Relaxed point defects in CuAlZn2S4 (I-42m)

Each is one defect in a periodic cell, named by the atoms that it adds and removes. Nearby atoms may have rearranged, and its site needn't be the most stable one. Unless it was free, the lattice is the bulk crystal's, which may come from another functional.

Al in place of one S atom (Al7Cu6S23Zn12, charge +3), loosely relaxed in r2SCAN:
48
Lattice="2.6712 -8.0135 -5.3151 2.6712 8.0135 -5.3151 8.0135 -2.6712 5.3151" pbc="T T T"
Zn 5.312 -2.725 -8.001
Zn 5.066 2.781 -7.853
Zn 8.085 -0.278 -7.835
S 3.986 -4.049 -6.585
S 6.6 -1.386 -6.569
S 3.997 1.29 -6.593
Al 5.464 -5.249 -5.482
Cu 2.697 -2.653 -5.317
Cu 8.065 -2.632 -5.335
Al 5.344 0.02 -5.3
Al 10.728 -0.071 -5.24
Al 5.26 5.384 -5.243
S 6.692 1.333 -4.073
S 11.969 -4.058 -3.989
S 3.992 -1.275 -4.047
S 9.356 -1.321 -4.002
S 4.019 3.993 -4.022
S 6.623 -4.064 -3.906
Al 5.102 -5.595 -2.744
Zn 10.663 -2.684 -2.654
Zn 2.645 0.04 -2.68
Zn 8.031 0.049 -2.661
Zn 5.385 2.661 -2.687
Zn 10.651 2.697 -2.662
Zn 7.988 5.305 -2.654
Zn 8.25 -5.363 -2.647
Zn 5.327 -2.431 -2.641
S 9.315 -9.331 -1.298
S 6.745 -6.708 -1.329
S 3.982 -3.936 -1.34
S 1.377 -1.343 -1.306
S 6.732 -1.304 -1.281
S 4.014 1.329 -1.301
S 9.352 1.367 -1.299
S 6.672 3.974 -1.271
S 9.35 -3.968 -1.25
Cu 10.377 5.024 -0.285
Cu 5.348 -5.326 -0.124
Al 8 -2.661 0.015
Cu 5.351 0.001 -0.004
Cu 10.673 0.006 -0.016
Al 8.016 2.648 -0.01
S 9.329 -6.662 1.256
S 6.662 -3.996 1.265
S 3.992 -1.348 1.263
S 9.331 -1.347 1.274
S 6.721 1.305 1.267
Zn 8.021 -0.046 2.639

Al in place of one S atom (Al7Cu6S23Zn12, charge -1, atomic moments summing to 1 μB), relaxed in r2SCAN:
48
Lattice="2.6712 -8.0135 -5.3151 2.6712 8.0135 -5.3151 8.0135 -2.6712 5.3151" pbc="T T T"
Zn 5.384 -2.577 -8.011
Zn 7.904 0.072 -7.848
Zn 5.402 2.516 -7.826
S 4.061 -3.916 -6.704
S 6.666 -1.376 -6.497
S 3.946 1.293 -6.454
Al 5.354 -5.345 -5.438
Cu 2.681 -2.692 -5.311
Cu 8.086 -2.694 -5.26
Al 5.33 -0.04 -5.275
Al 3.876 -6.802 -4.171
S 6.689 -4.038 -4.05
S 6.702 1.295 -4.057
S 11.936 -4.036 -4.044
S 4.021 -1.347 -3.987
S 9.417 -1.31 -3.998
S 4.044 4.084 -4.044
Zn 7.979 -5.353 -2.662
Zn 5.358 -2.735 -2.673
Zn 2.705 0.044 -2.658
Zn 8.017 -0.018 -2.652
Zn 5.411 2.712 -2.746
Zn 10.707 -2.663 -2.61
S 4.1 1.403 -1.414
S 9.318 -9.282 -1.344
S 9.326 -4 -1.286
S 1.374 -1.358 -1.343
S 6.696 -1.37 -1.293
S 9.323 1.371 -1.298
S 6.723 4.014 -1.324
S 6.743 -6.702 -1.232
S 3.999 -3.963 -1.24
Cu 10.493 5.17 -0.21
Al 8.07 -7.996 0.046
Cu 5.38 -5.326 0.001
Al 8.019 -2.672 -0.005
Al 2.697 -2.615 0.002
Cu 5.313 0.004 -0.033
Al 7.972 2.66 -0.017
Cu 10.634 0.061 0.069
S 9.385 -6.724 1.343
S 6.709 -3.968 1.301
S 9.303 -1.352 1.306
S 3.963 -1.298 1.307
S 6.669 1.35 1.27
Zn 8.033 -5.364 2.62
Zn 5.33 -2.622 2.61
Zn 8.044 0.066 2.658

Al in place of one S atom (Al7Cu6S23Zn12, charge -3), relaxed in r2SCAN:
48
Lattice="2.6712 -8.0135 -5.3151 2.6712 8.0135 -5.3151 8.0135 -2.6712 5.3151" pbc="T T T"
Zn 5.392 -2.534 -7.954
S 4.105 -3.919 -6.64
S 6.712 -1.332 -6.479
S 4.018 1.352 -6.456
Cu 2.729 -2.652 -5.303
Al 5.359 -0.014 -5.293
Al 5.249 -5.412 -5.159
Cu 8.088 -2.663 -5.227
Cu 2.654 2.717 -5.24
Al 3.744 -6.944 -4.148
S 11.887 -4.077 -4.03
S 6.733 -3.997 -3.98
S 4.055 -1.297 -3.952
S 9.469 -1.296 -3.978
S 6.707 1.322 -4.025
S 4.038 4.107 -4.019
Zn 5.332 -7.708 -2.664
Zn 2.952 -5.336 -2.712
Zn 8.052 -0.001 -2.665
Zn 10.667 2.647 -2.689
Zn 5.362 2.699 -2.702
Zn 8.009 -5.331 -2.607
Zn 5.372 -2.711 -2.633
Zn 10.788 -2.614 -2.578
Zn 2.712 0.06 -2.577
S 9.284 -9.329 -1.364
S 1.346 -1.399 -1.372
S 9.365 -3.942 -1.257
S 6.741 -1.331 -1.279
S 4.065 1.437 -1.331
S 9.308 1.373 -1.262
S 6.711 4.002 -1.301
S 6.82 -6.683 -1.16
S 4.025 -3.904 -1.176
Cu 10.469 5.129 -0.189
Cu 5.392 -5.324 0.021
Al 2.683 -2.574 0.027
Al 8.047 -2.638 0.025
Cu 5.303 0.008 -0.032
Al 7.93 2.639 0.031
Al 8.154 -8.001 0.073
S 9.359 -6.62 1.329
S 6.73 -3.95 1.297
S 4.017 -1.341 1.303
S 9.32 -1.331 1.349
S 6.656 1.308 1.324
Zn 5.316 -2.652 2.602
Zn 8.063 0.06 2.76

Al in place of one S atom (Al7Cu6S23Zn12, charge +2, atomic moments summing to 0.5 μB), relaxed in r2SCAN:
48
Lattice="2.6712 -8.0135 -5.3151 2.6712 8.0135 -5.3151 8.0135 -2.6712 5.3151" pbc="T T T"
Zn 5.373 -2.667 -8
Zn 8.26 -0.24 -7.651
Zn 5.163 2.756 -7.704
S 4.056 -3.968 -6.61
S 6.62 -1.312 -6.572
S 3.957 1.289 -6.496
Al 5.516 -5.251 -5.467
Cu 2.708 -2.644 -5.292
Cu 8.03 -2.628 -5.301
Cu 2.653 2.72 -5.263
Al 5.344 0.018 -5.236
Al 10.703 0.055 -5.224
Al 3.678 -6.739 -4.234
S 6.69 -4.006 -4.011
S 11.952 -4.035 -3.967
S 4.044 -1.319 -3.982
S 9.386 -1.291 -4.002
S 6.714 1.325 -4.027
S 4.063 4.052 -4.018
Zn 8.053 -5.314 -2.659
Zn 2.73 0.075 -2.685
Zn 5.441 2.717 -2.697
Zn 5.373 -2.653 -2.635
Zn 10.636 -2.65 -2.606
Zn 8.032 0.019 -2.627
S 4.017 -3.973 -1.253
S 9.342 -3.997 -1.252
S 1.432 -1.285 -1.253
S 6.726 -1.345 -1.276
S 4.113 1.372 -1.349
S 9.354 1.392 -1.271
S 6.729 4.047 -1.281
S 9.384 -9.234 -1.241
S 6.74 -6.646 -1.239
Cu 10.397 5.062 -0.248
Cu 5.378 -5.299 0.046
Al 2.714 -2.65 0.049
Al 8.037 -2.652 0.012
Cu 5.398 0.019 -0.005
Al 7.989 2.668 -0.002
S 9.401 -6.665 1.344
S 6.734 -3.961 1.326
S 4.029 -1.29 1.307
S 9.335 -1.33 1.311
S 6.703 1.368 1.304
Zn 8.072 0.071 2.635
Zn 8.032 -5.301 2.701
Zn 5.398 -2.65 2.676

Al in place of one S atom (Al7Cu6S23Zn12, charge -2, atomic moments summing to 0.4 μB), relaxed in r2SCAN:
48
Lattice="2.6712 -8.0135 -5.3151 2.6712 8.0135 -5.3151 8.0135 -2.6712 5.3151" pbc="T T T"
Zn 5.406 -2.554 -7.979
Zn 5.282 2.563 -8.05
S 4.078 -3.91 -6.686
S 6.7 -1.376 -6.471
S 3.948 1.318 -6.432
Al 5.299 -5.388 -5.346
Cu 2.707 -2.66 -5.32
Al 5.357 -0.022 -5.297
Cu 8.099 -2.688 -5.216
Cu 2.624 2.729 -5.211
Al 3.844 -6.85 -4.108
S 6.695 -4.037 -4.035
S 11.93 -4.035 -4.025
S 4.04 -1.318 -3.988
S 9.451 -1.296 -3.982
S 6.715 1.31 -4.049
S 4.055 4.09 -4.026
Zn 5.296 -8.013 -2.725
Zn 5.339 -2.749 -2.673
Zn 8.037 -0.008 -2.661
Zn 5.41 2.704 -2.721
Zn 10.653 2.697 -2.66
Zn 7.956 -5.363 -2.639
Zn 10.729 -2.644 -2.575
Zn 2.712 0.046 -2.64
S 4.092 1.41 -1.387
S 9.308 -9.283 -1.33
S 6.724 -6.742 -1.264
S 3.953 -4.001 -1.305
S 9.321 -3.99 -1.287
S 1.379 -1.362 -1.329
S 6.714 -1.371 -1.317
S 9.317 1.373 -1.267
S 6.731 4.014 -1.299
Cu 10.47 5.154 -0.212
Cu 5.362 -5.333 -0.058
Cu 5.336 0.001 -0.055
Al 8.068 -7.964 0.04
Al 8.022 -2.664 -0.005
Al 2.725 -2.646 -0.014
Al 7.967 2.661 0.019
S 9.293 -6.592 1.306
S 6.7 -3.982 1.26
S 4.077 -1.405 1.259
S 9.283 -1.351 1.335
S 6.663 1.341 1.289
Zn 5.377 -2.665 2.629
Zn 8.038 0.078 2.705

Al in place of one Cu atom (Al7Cu5S24Zn12, charge +2), loosely relaxed in r2SCAN:
48
Lattice="2.6712 -8.0135 -5.3151 2.6712 8.0135 -5.3151 8.0135 -2.6712 5.3151" pbc="T T T"
Zn 5.403 -2.707 -7.927
Zn 8.038 -0.064 -7.914
Zn 5.276 2.711 -7.915
S 4.011 -4.009 -6.609
S 6.653 -1.32 -6.583
S 4.02 1.313 -6.598
Al 5.363 -5.312 -5.36
Cu 7.992 -2.693 -5.299
Al 13.35 -2.669 -5.31
Al 5.331 -0.001 -5.295
Al 10.646 0.029 -5.273
Cu 2.673 2.671 -5.317
Al 5.367 5.313 -5.267
S 3.989 -6.684 -4.046
S 6.626 -4.038 -4.016
S 12.027 -4.006 -4.05
S 4.009 -1.321 -4.018
S 9.35 -1.321 -4.036
S 6.661 1.318 -4.037
S 4.021 4.016 -4.022
Zn 8.01 -5.325 -2.668
Zn 5.334 -2.655 -2.651
Zn 7.983 -0.005 -2.661
Zn 2.724 0.067 -2.707
Zn 5.351 2.648 -2.665
Zn 10.62 2.634 -2.713
Zn 7.984 5.285 -2.699
Zn 10.636 -2.611 -2.618
S 9.369 -9.343 -1.276
S 6.703 -6.703 -1.308
S 3.976 -3.978 -1.294
S 9.341 -3.992 -1.308
S 6.688 -1.352 -1.29
S 1.326 -1.318 -1.273
S 9.336 1.345 -1.3
S 3.997 1.352 -1.275
S 6.684 3.995 -1.292
Al 7.985 2.64 -0.058
Cu 5.34 -5.346 -0.006
Cu 10.682 -5.324 0
Al 8.014 -2.672 -0.032
Cu 5.367 0.004 0.008
S 9.336 -6.688 1.283
S 6.697 -3.984 1.268
S 9.334 -1.365 1.266
S 3.999 -1.344 1.293
S 6.709 1.369 1.296
Zn 8.087 0.04 2.585

Al in place of one Cu atom (Al7Cu5S24Zn12, charge +1, atomic moments summing to 0.4 μB), loosely relaxed in r2SCAN:
48
Lattice="2.6712 -8.0135 -5.3151 2.6712 8.0135 -5.3151 8.0135 -2.6712 5.3151" pbc="T T T"
Zn 7.999 -0.041 -8.019
Zn 5.286 2.661 -8.009
Zn 5.421 -2.696 -7.899
S 4.029 -4.014 -6.601
S 6.687 -1.294 -6.586
S 4.031 1.336 -6.585
Al 5.315 -5.378 -5.35
Cu 7.989 -2.679 -5.275
Al 5.356 0.014 -5.305
Al 10.594 0.122 -5.27
Cu 2.674 2.669 -5.273
Cu 8.011 2.66 -5.301
Al 5.465 5.259 -5.264
S 3.879 -6.795 -4.181
S 6.6 -4.062 -4.04
S 4.044 -1.329 -4.05
S 9.353 -1.297 -4.022
S 6.66 1.324 -4.002
S 4.05 4.02 -4.005
S 12.006 -4.016 -3.93
Zn 7.999 -5.332 -2.683
Zn 5.332 -2.68 -2.652
Zn 2.752 0.034 -2.721
Zn 10.636 -2.6 -2.59
Zn 8 0.005 -2.637
Zn 5.366 2.675 -2.623
Zn 10.647 2.722 -2.605
Zn 8.064 5.316 -2.608
S 9.276 -9.142 -1.291
S 6.636 -6.673 -1.347
S 4.003 -4.058 -1.33
S 9.315 -3.989 -1.3
S 1.534 -1.413 -1.286
S 6.691 -1.364 -1.293
S 4 1.346 -1.283
S 9.347 1.349 -1.267
S 6.697 4.021 -1.262
Al 10.482 5.145 -0.278
Cu 10.673 -5.333 -0.003
Al 8 -2.68 -0.004
Cu 5.366 -0.003 0.008
Al 8.039 2.701 -0.031
S 9.3 -6.64 1.314
S 6.693 -3.99 1.288
S 4.045 -1.375 1.313
S 9.317 -1.367 1.304
S 6.707 1.398 1.261
Zn 8.053 0.09 2.59

Al in place of one Zn atom (Al7Cu6S24Zn11, charge +1), loosely relaxed in r2SCAN:
48
Lattice="2.6712 -8.0135 -5.3151 2.6712 8.0135 -5.3151 8.0135 -2.6712 5.3151" pbc="T T T"
Cu 5.335 0.019 -10.613
Zn 5.322 -2.679 -7.968
Zn 8.044 -0.028 -7.934
S 4.069 1.347 -6.652
S 4.013 -4.034 -6.602
S 6.655 -1.322 -6.606
Al 5.353 -5.315 -5.322
Cu 2.681 -2.681 -5.3
Cu 8.018 -2.672 -5.314
Al 5.367 -0.008 -5.304
Al 10.681 -0.039 -5.324
Cu 2.681 2.677 -5.327
Cu 8.009 2.666 -5.321
Al 5.299 5.35 -5.3
S 4.001 -6.621 -3.973
S 6.671 -4.032 -4.019
S 12.005 -4.031 -4.032
S 4.019 -1.301 -4.03
S 9.36 -1.314 -4.018
S 6.653 1.325 -4.027
S 4.016 4.016 -4.017
Zn 8.038 -5.352 -2.656
Al 2.67 -5.336 -2.66
Zn 5.366 -2.651 -2.697
Zn 10.669 -2.697 -2.694
Zn 2.663 0.022 -2.658
Zn 7.991 -0.001 -2.651
Zn 8.003 5.327 -2.658
Zn 5.336 2.668 -2.64
Zn 10.65 2.7 -2.624
S 9.337 -9.334 -1.303
S 6.716 -6.696 -1.275
S 3.947 -4.008 -1.331
S 9.352 -3.994 -1.285
S 6.682 -1.365 -1.289
S 1.347 -1.334 -1.287
S 9.326 1.346 -1.294
S 3.975 1.356 -1.274
S 6.694 3.985 -1.285
Al 8.018 -2.675 -0.013
Cu 5.343 0.002 0.003
Al 8.011 2.666 -0.004
S 9.355 -6.734 1.332
S 6.696 -3.99 1.274
S 3.98 -1.363 1.276
S 9.336 -1.356 1.266
S 6.7 1.352 1.282
Zn 8.018 -0.005 2.633

One Cu vacancy (Al16Cu15S64Zn32, charge -1), relaxed in r2SCAN:
127
Lattice="0 -10.6847 -10.6302 -10.6847 0 -10.6302 10.6847 0 -10.6302" pbc="T T T"
S -1.311 -9.374 -27.88
S -4.025 -9.368 -25.289
S 1.314 -9.37 -25.289
S -1.316 -6.657 -25.288
Zn 2.673 -10.681 -23.92
Zn -5.349 -8.021 -23.913
Zn 0.003 -8.011 -23.922
Zn -2.666 -5.335 -23.913
S -1.356 -9.326 -22.552
S -3.982 -6.703 -22.55
S -6.704 -9.32 -22.548
S 3.988 -9.325 -22.549
S 1.359 -6.698 -22.548
S -1.364 -3.98 -22.547
Cu 0.003 -10.683 -21.269
Cu 5.357 -10.682 -21.27
Al -2.67 -8.015 -21.258
Al 2.67 -8.015 -21.261
Cu 0.002 -5.329 -21.269
Al -8.028 -8.026 -21.232
Al -2.657 -2.657 -21.23
S -9.337 -9.334 -19.999
S -3.99 -9.326 -19.97
S 1.355 -9.327 -19.966
S 6.705 -9.322 -19.973
S -6.692 -6.69 -19.975
S -1.357 -6.695 -19.973
S 3.984 -6.7 -19.971
S -3.994 -3.992 -19.973
S 1.36 -3.979 -19.972
S -1.347 -1.347 -19.999
Zn -8.041 -10.653 -18.641
Zn -2.672 -10.682 -18.602
Zn -10.654 -8.04 -18.641
Zn -5.349 -8.008 -18.6
Zn -0.004 -8.01 -18.6
Zn 5.35 -8.021 -18.61
Zn -8.01 -5.347 -18.602
Zn -2.674 -5.337 -18.603
Zn 2.663 -5.335 -18.611
Zn -5.336 -2.673 -18.601
Zn -0.031 -2.643 -18.639
Zn -2.643 -0.03 -18.641
S -6.657 -9.375 -17.239
S -1.312 -9.372 -17.231
S 4.027 -9.37 -17.233
S -9.375 -6.656 -17.239
S -4.026 -6.656 -17.229
S 1.315 -6.656 -17.232
S 6.657 -6.656 -17.234
S -6.658 -4.025 -17.229
S -1.31 -4.028 -17.239
S 4.028 -4.027 -17.234
S -4.028 -1.307 -17.238
S 1.312 -1.31 -17.25
Cu -8.013 -8.014 -15.963
Cu 8.024 -8.02 -15.964
Cu -2.666 -2.666 -15.963
Cu 2.666 -2.661 -15.964
Al 0.001 0.001 -15.96
Al -5.342 -10.679 -15.944
Cu -2.667 -8.014 -15.943
Cu 2.664 -8.02 -15.944
Al -10.679 -5.342 -15.944
Al -5.342 -5.341 -15.944
Al -0.005 -5.343 -15.944
Al 5.342 -5.343 -15.945
Al -5.343 -0.003 -15.944
S -6.659 -6.657 -14.658
S 4.025 -6.657 -14.655
S -9.375 -4.023 -14.65
S -4.025 -4.023 -14.66
S 1.316 -4.025 -14.66
S 6.658 -4.025 -14.658
S -1.313 -1.31 -14.658
S 4.026 -1.314 -14.657
S -4.025 -9.374 -14.65
S 1.313 -9.371 -14.642
S -1.31 -6.657 -14.648
S -6.659 -1.308 -14.648
Zn -5.335 -8.01 -13.29
Zn -8.012 -5.335 -13.289
Zn -2.675 -5.347 -13.289
Zn 2.664 -5.346 -13.282
Zn -5.35 -2.675 -13.29
Zn -0.002 -2.673 -13.292
Zn 5.349 -2.664 -13.283
Zn -2.673 -0.001 -13.29
Zn -2.642 -10.653 -13.249
Zn -0.03 -8.041 -13.25
Zn -10.655 -2.642 -13.25
Zn -8.043 -0.028 -13.249
S -1.344 -9.338 -11.889
S -3.99 -6.694 -11.915
S 1.364 -6.702 -11.918
S -6.696 -3.989 -11.915
S -1.358 -3.985 -11.918
S 3.983 -3.98 -11.919
S -3.988 -1.358 -11.92
S 1.357 -1.357 -11.922
S 6.705 -1.364 -11.918
S -9.342 -1.343 -11.889
Al -2.654 -8.029 -10.659
Al -8.032 -2.653 -10.66
Cu 0.002 -5.352 -10.639
Cu -5.341 -5.34 -10.633
Cu 5.345 -5.341 -10.642
Al -2.67 -2.669 -10.631
Al 2.67 -2.669 -10.627
Cu -5.353 0.001 -10.639
S -1.36 -6.702 -9.344
S -3.984 -3.981 -9.338
S 1.357 -3.986 -9.34
S -6.705 -1.359 -9.344
S -1.354 -1.354 -9.34
S 3.99 -1.355 -9.342
Zn -2.663 -5.349 -7.979
Zn -5.351 -2.661 -7.979
Zn 0.002 -2.671 -7.97
Zn 2.673 -0.003 -7.971
S -1.314 -4.027 -6.602
S -4.027 -1.313 -6.602
S 1.312 -1.31 -6.6
Cu -2.661 -2.661 -5.314
Cu 2.671 -2.667 -5.313
Al -0.001 0.001 -5.299
S -1.313 -1.311 -4.01

Cu in place of one Zn atom (Al16Cu17S64Zn31, charge -1), relaxed in r2SCAN:
128
Lattice="0 -10.6847 -10.6302 -10.6847 0 -10.6302 10.6847 0 -10.6302" pbc="T T T"
Zn -2.637 -10.65 -29.204
S -1.298 -9.347 -27.88
Al -0.029 -10.658 -26.602
Cu -2.653 -8.03 -26.591
S -4.031 -9.368 -25.283
S 1.311 -9.368 -25.295
S -1.31 -6.655 -25.292
Zn -8.011 -10.682 -23.911
Zn 2.66 -10.674 -23.925
Zn -5.347 -8.018 -23.914
Zn 0.001 -8.012 -23.93
Zn -2.661 -5.349 -23.926
S -1.357 -9.325 -22.55
S -6.703 -9.322 -22.547
S 3.984 -9.325 -22.549
S -3.983 -6.699 -22.549
S 1.359 -6.699 -22.55
S -1.359 -3.983 -22.547
Cu 5.353 -10.673 -21.262
Al -2.674 -8.016 -21.26
Al 2.672 -8.011 -21.26
Cu 0.004 -5.339 -21.269
Al -2.667 -2.664 -21.252
Al -8.042 -8.041 -21.231
S -9.353 -9.31 -19.954
S -3.992 -9.326 -19.968
S 1.356 -9.326 -19.968
S 6.712 -9.323 -19.968
S -6.713 -6.701 -19.971
S -1.357 -6.698 -19.972
S 3.99 -6.697 -19.972
S -3.987 -3.986 -19.971
S 1.356 -3.981 -19.969
S -1.353 -1.344 -19.972
Zn -8.048 -10.65 -18.634
Zn -5.357 -8.005 -18.603
Zn 0 -8.011 -18.602
Zn 5.356 -8.016 -18.604
Zn -8.048 -5.377 -18.573
Zn -2.672 -5.341 -18.602
Zn 2.673 -5.341 -18.607
Zn -5.343 -2.669 -18.597
Zn 0.002 -2.655 -18.601
S -6.664 -9.368 -17.236
S -1.313 -9.372 -17.235
S 4.031 -9.371 -17.233
S -9.387 -6.679 -17.249
S -4.03 -6.652 -17.233
S 1.315 -6.653 -17.234
S 6.666 -6.657 -17.235
S -6.657 -4.03 -17.238
S -1.314 -4.025 -17.235
S 4.028 -4.029 -17.233
S -4.027 -1.311 -17.237
S 1.31 -1.3 -17.235
Al -5.35 -10.68 -15.951
Cu -8.025 -7.993 -15.962
Cu -2.67 -8.009 -15.954
Cu 2.674 -8.013 -15.953
Al -10.656 -5.368 -15.973
Al 5.349 -5.347 -15.951
Cu -2.669 -2.662 -15.952
Cu 2.664 -2.662 -15.963
Al -5.348 -5.338 -15.944
Al -0.004 -5.341 -15.943
Al -5.339 -0.004 -15.943
S -4.028 -9.37 -14.66
S 1.315 -9.369 -14.656
S -1.316 -6.655 -14.651
S 4.027 -6.654 -14.655
S -9.372 -4.028 -14.658
S -4.027 -4.025 -14.658
S 1.315 -4.028 -14.658
S 6.661 -4.027 -14.658
S -6.66 -1.314 -14.654
S -1.313 -1.311 -14.654
S 4.023 -1.313 -14.655
S -6.654 -6.655 -14.65
Zn -2.665 -10.672 -13.279
Zn -5.336 -8.008 -13.285
Zn 0.001 -8.014 -13.276
Zn 2.663 -5.35 -13.279
Zn -8.015 -5.336 -13.293
Zn -2.676 -5.34 -13.282
Zn -10.68 -2.676 -13.291
Zn -5.342 -2.671 -13.288
Zn -0.004 -2.667 -13.292
Zn 5.343 -2.671 -13.289
Zn -2.671 -0.002 -13.292
S -1.359 -9.32 -11.91
S -3.981 -6.702 -11.918
S 1.357 -6.703 -11.912
S -6.699 -3.984 -11.917
S -1.357 -3.98 -11.922
S 3.985 -3.985 -11.917
S -9.328 -1.361 -11.921
S -3.986 -1.357 -11.918
S 1.36 -1.357 -11.917
S 6.7 -1.355 -11.917
Cu 0.023 -10.664 -10.632
Al -2.645 -7.983 -10.6
Cu -0.021 -5.358 -10.63
Cu 5.335 -5.352 -10.631
Cu -5.332 -5.339 -10.642
Al -8.01 -2.666 -10.628
Al -2.675 -2.676 -10.629
Al 2.665 -2.678 -10.622
Cu -5.349 0.001 -10.641
Cu 0 0.001 -10.64
S -1.331 -6.715 -9.324
S -3.984 -3.986 -9.335
S 1.352 -3.995 -9.338
S -6.7 -1.353 -9.337
S -1.357 -1.357 -9.343
S 3.986 -1.354 -9.344
Cu 0 -8.015 -7.974
Zn -2.636 -5.376 -8.004
Zn -5.343 -2.67 -7.979
Zn -0.003 -2.683 -7.972
Zn -2.672 -0.001 -7.977
Zn 2.673 0 -7.971
S -1.31 -4.041 -6.606
S -4.027 -1.312 -6.603
S 1.314 -1.315 -6.604
Cu -2.66 -2.677 -5.332
Cu 2.673 -2.677 -5.322
Al 0.002 -0.001 -5.313
S -1.317 -1.311 -4.023
